Relaxed crystal structures

TlCrO2 (R-3m), relaxed in PBEsol:
{"group": "R-3m", "cell": {"a": 3.011, "c": 20.939}, "sites": [["Tl", "3a", 0, 0, 0], ["Cr", "3b", 0, 0, 0.5], ["O", "6c", "-1/3", "1/3", 0.2114]]}

AuCrO2 (R-3m), relaxed in PBEsol:
{"group": "R-3m", "cell": {"a": 2.933, "c": 18.613}, "sites": [["Au", "3a", 0, 0, 0], ["Cr", "3b", 0, 0, 0.5], ["O", "6c", 0, 0, 0.1122]]}

InCrO3 (R3c), relaxed in PBEsol:
{"group": "R3c", "cell": {"a": 5.252, "c": 13.587}, "sites": [["In", "6a", 0, 0, 0.152], ["Cr", "6a", 0, 0, 0.3685], ["O", "18b", 0.3169, 0.0432, 0.2741]]}

KNaCr2O4 (R-3m), relaxed in r2SCAN+U:
{"group": "R-3m", "cell": {"a": 3.015, "c": 33.758}, "sites": [["K", "3a", 0, 0, 0], ["Na", "3b", 0, 0, 0.5], ["Cr", "6c", 0, 0, 0.2446], ["O", "6c", 0, 0, 0.1196], ["O", "6c", 0, 0, 0.3915]]}
